Relaxed structures: Nb3Ru3Ge2Si

In Nb3Ru3Ge2Si, every Ru atom was replaced by Co, Ir or Pt. Each began in the structure of Nb3Ru3Ge2Si, and the atoms and the lattice relaxed within its symmetry.

Nb3Co3Ge2Si (P-62m), held on the lattice of Nb3Ru3Ge2Si, spin-polarized, relaxed in PBEsol (Quantum ESPRESSO):
{"group": "P-62m", "cell": {"a": 6.458, "c": 3.712}, "sites": [["Co", "3g", 0, 0.2373, 0.5], ["Ge", "2d", "1/3", "2/3", 0.5], ["Nb", "3f", 0, 0.5887, 0], ["Si", "1a", 0, 0, 0]]}
